Relaxed surfaces of Re24TiGa4 (I-43m)

Miller indices refer to the conventional cell with roughly a = 9.6 Å. A slab's termination, or an adsorbate's site, needn't be the most stable one. Unless it was free, the lattice is the bulk crystal's, which may come from another functional.

A (310) slab (16 Ga, 96 Re and 4 Ti atoms), relaxed in r2SCAN:
116
Lattice="9.5618 0 0 -4.7809 15.1185 0 0 0 27.8891" pbc="T T F"
Ga 7.868 4.838 7.484
Re 0.941 3.928 7.79
Re 5.199 5.069 7.934
Re 3.375 3.208 8.204
Re 2.726 5.729 8.354
Ga 1.701 8.209 8.386
Re 6.155 2.8 8.747
Re 4.42 7.74 8.748
Re 3.827 10.273 8.777
Re 6.868 7.047 8.885
Re 8.196 0.762 9.348
Ti 0.059 6.091 9.254
Re 5.682 12.05 9.34
Re -0.712 3.159 9.361
Re -0.803 8.846 9.448
Re 1.34 1.339 9.47
Re 5.713 0.006 9.57
Re 1.367 10.546 9.679
Re 6.127 9.481 9.949
Re -1.418 11.269 9.91
Re 3.972 1.646 10.052
Re 6.875 4.851 10.051
Ga -1.707 14.087 10.058
Re 4.346 4.444 10.341
Ga 1.69 3.965 10.422
Re 2.763 6.653 10.631
Re 0.691 12.783 10.605
Re -4.368 14.246 10.593
Re 3.413 12.032 10.837
Re 3.462 9.182 10.912
Re 5.302 6.989 11.103
Re 0.908 8.333 11.152
Re 2.673 14.437 11.258
Ga 6.417 2.075 11.358
Ga -1.552 7.042 11.453
Re -0.44 1.687 11.68
Re -0.83 4.303 11.727
Re -3.514 11.731 11.702
Re 2.053 1.122 11.867
Re -1.405 9.743 12.018
Re 0.908 5.985 12.309
Re 1.321 10.579 12.309
Ti -0.079 15.092 12.325
Re 3.909 2.841 12.408
Re -0.974 12.255 12.417
Re 6.155 4.601 12.557
Re 5.658 9.114 12.604
Re 3.489 5.359 12.827
Re -2.776 13.985 12.966
Re 1.392 3.379 13.122
Re 3.844 10.774 13.121
Re 4.322 13.41 13.289
Ga 3.131 8.029 13.441
Ga 1.552 13.043 13.425
Re 7.475 0.515 13.491
Re 0.375 8.255 13.741
Re 5.679 6.778 13.812
Re 8.226 3.114 13.921
Re -1.336 5.957 13.968
Re 0.375 0.816 14.148
Re 5.679 2.293 14.077
Ga 3.131 1.042 14.448
Re -2.086 8.556 14.398
Ga -3.229 11.146 14.464
Re -0.459 10.78 14.6
Re 1.392 5.692 14.767
Re -0.937 13.416 14.768
Re 2.005 10.205 14.923
Re 3.489 3.712 15.062
Re 6.155 4.47 15.332
Re 0.877 15.076 15.285
Re 3.909 6.23 15.481
Re 3.807 11.935 15.472
Re 0.908 3.086 15.58
Ti 4.702 9.097 15.564
Re -3.46 13.611 15.58
Re 3.375 14.447 15.871
Re 2.053 7.949 16.022
Re -0.83 4.768 16.162
Re -0.44 7.384 16.21
Re 1.267 12.458 16.187
Ga 8.009 2.029 16.436
Ga 6.417 6.997 16.531
Re -2.108 9.753 16.631
Re 0.908 0.738 16.737
Re 5.302 2.082 16.786
Re -1.319 15.008 16.977
Re -1.368 12.157 17.052
Re 2.763 2.418 17.258
Re 0.413 9.944 17.296
Re 5.472 11.407 17.284
Re 4.346 4.627 17.548
Ga 1.69 5.106 17.467
Re 6.875 4.22 17.838
Re 3.972 7.425 17.837
Ga 3.073 10.103 17.831
Re 1.346 14.709 17.94
Re 3.363 12.921 17.979
Re -3.414 13.644 18.21
Re 5.713 9.065 18.32
Re 8.758 0.225 18.441
Re 1.34 7.733 18.419
Re -0.712 5.912 18.528
Re -1.365 8.309 18.541
Re 0.901 12.14 18.549
Ti 0.059 2.98 18.635
Re 6.868 2.024 19.004
Re 4.42 1.332 19.141
Re 6.155 6.271 19.142
Re -0.954 13.916 19.112
Ga 1.701 0.862 19.503
Re 2.726 3.342 19.536
Re 3.375 5.863 19.685
Re 5.199 4.002 19.955
Re 0.941 5.143 20.099
Ga 7.868 4.233 20.405

A (210) slab (20 Ga, 120 Re and 5 Ti atoms), relaxed in r2SCAN:
145
Lattice="9.5618 0 0 0 21.3808 0 0 0 25.2854" pbc="T T F"
Ga 7.535 17.391 7.622
Re 6.674 19.886 7.637
Re 8.597 0.399 7.738
Ga 6.544 12.976 7.787
Re 0.659 4.587 7.926
Re 9.262 12.585 7.929
Re 9.377 19.315 7.948
Re 6.046 5.899 7.987
Ga 1.653 6.984 8.068
Re 4.228 7.847 8.121
Ga 6.828 8.55 8.095
Re 2.129 11.874 8.106
Re 4.177 20.669 8.116
Ga 7.801 3.384 8.236
Re 8.534 14.97 8.162
Re 4.975 17.946 8.29
Re 2.322 18.748 8.332
Re 0.811 2.112 8.522
Re 8.544 6.37 8.509
Ti 4.937 10.57 8.484
Re 3.391 1.629 8.847
Re 2.175 9.478 8.755
Re 3.955 13.594 8.841
Re 5.235 3.576 8.885
Re 6.047 15.47 8.885
Re 0.736 16.705 8.864
Re 6.156 1.002 9.009
Re 9.297 8.786 9.117
Re 2.677 4.141 9.306
Re 7.575 10.888 9.302
Re 1.359 14.097 9.302
Re 3.27 16.08 9.342
Re 1.476 20.95 9.322
Re 8.104 20.419 9.811
Re 4.369 6.042 9.958
Re 5.618 19.722 10.001
Re 0.478 11.318 10.064
Re 8.175 13.507 10.147
Re 8.666 1.452 10.189
Re 6.832 5.388 10.292
Re 5.748 12.674 10.33
Ti 0.022 4.383 10.354
Re 3.965 8.637 10.431
Ga 3.19 11.361 10.576
Re 8.198 16.292 10.556
Re 0.403 18.614 10.593
Re 5.646 17.153 10.707
Ga 3.172 18.521 10.665
Re 3.772 21.322 10.679
Re 6.809 2.992 10.981
Re 8.692 7.078 10.97
Re 5.776 10.233 11.148
Ga 1.565 2.061 11.244
Re 1.434 8.724 11.249
Re 4.303 2.519 11.288
Re 3.384 13.992 11.315
Re 1.315 16.011 11.314
Re 7.517 18.673 11.549
Re 8.247 9.507 11.563
Re 6.172 7.555 11.712
Ga 6.312 0.238 11.807
Re 2.703 4.641 11.753
Re 0.912 13.259 11.819
Re 6.095 14.73 11.789
Re 3.777 16.361 12.149
Re 1.941 20.417 12.235
Re 9.123 21.104 12.214
Re 5.17 4.899 12.421
Re 3.469 7.134 12.417
Re 0.913 6.356 12.561
Ga 8.006 12.136 12.559
Re 8.68 14.832 12.563
Ti 4.839 19.243 12.643
Re 8.68 2.273 12.722
Ga 8.006 4.969 12.726
Re 0.913 10.748 12.725
Re 3.469 9.971 12.869
Re 5.17 12.206 12.864
Re 3.777 0.743 13.136
Re 9.123 17.382 13.072
Re 1.941 18.068 13.051
Re 6.095 2.374 13.497
Re 0.912 3.845 13.467
Re 2.703 12.464 13.533
Ga 6.312 16.867 13.478
Re 6.172 9.549 13.573
Re 8.247 7.598 13.723
Re 7.517 19.812 13.736
Re 1.315 1.094 13.971
Re 3.384 3.113 13.97
Re 1.434 8.38 14.036
Re 4.303 14.585 13.997
Ga 1.565 15.043 14.042
Re 5.776 6.872 14.138
Re 8.692 10.026 14.316
Re 6.809 14.113 14.304
Re 3.772 17.163 14.606
Ga 3.172 19.964 14.62
Re 5.646 21.333 14.579
Re 8.198 0.813 14.73
Ga 3.19 5.744 14.709
Re 0.403 19.872 14.693
Re 3.965 8.467 14.854
Ti 0.022 12.722 14.931
Re 5.748 4.431 14.955
Re 6.832 11.716 14.993
Re 8.175 3.597 15.138
Re 8.666 15.652 15.097
Re 0.478 5.786 15.221
Re 4.369 11.063 15.327
Re 5.618 18.763 15.284
Re 8.104 18.067 15.474
Re 3.27 1.025 15.943
Re 1.359 3.008 15.983
Re 7.575 6.217 15.983
Re 2.677 12.964 15.98
Re 1.476 17.535 15.963
Re 9.297 8.319 16.169
Re 6.156 16.103 16.277
Re 0.736 0.4 16.421
Re 6.047 1.635 16.4
Re 3.955 3.511 16.445
Re 5.235 13.529 16.4
Re 3.391 15.475 16.438
Re 2.175 7.626 16.53
Ti 4.937 6.534 16.802
Re 8.544 10.735 16.776
Re 0.811 14.992 16.764
Ga 7.801 13.721 17.049
Re 2.322 19.737 16.953
Re 4.975 20.54 16.995
Re 8.534 2.135 17.123
Re 2.129 5.23 17.179
Ga 6.828 8.555 17.19
Re 4.228 9.258 17.165
Ga 1.653 10.121 17.218
Re 4.177 17.817 17.17
Re 6.046 11.205 17.299
Re 9.377 19.171 17.337
Re 9.262 4.519 17.357
Re 0.659 12.518 17.359
Ga 6.544 4.129 17.499
Re 8.597 16.705 17.547
Re 6.674 18.6 17.649
Ga 7.535 21.094 17.664
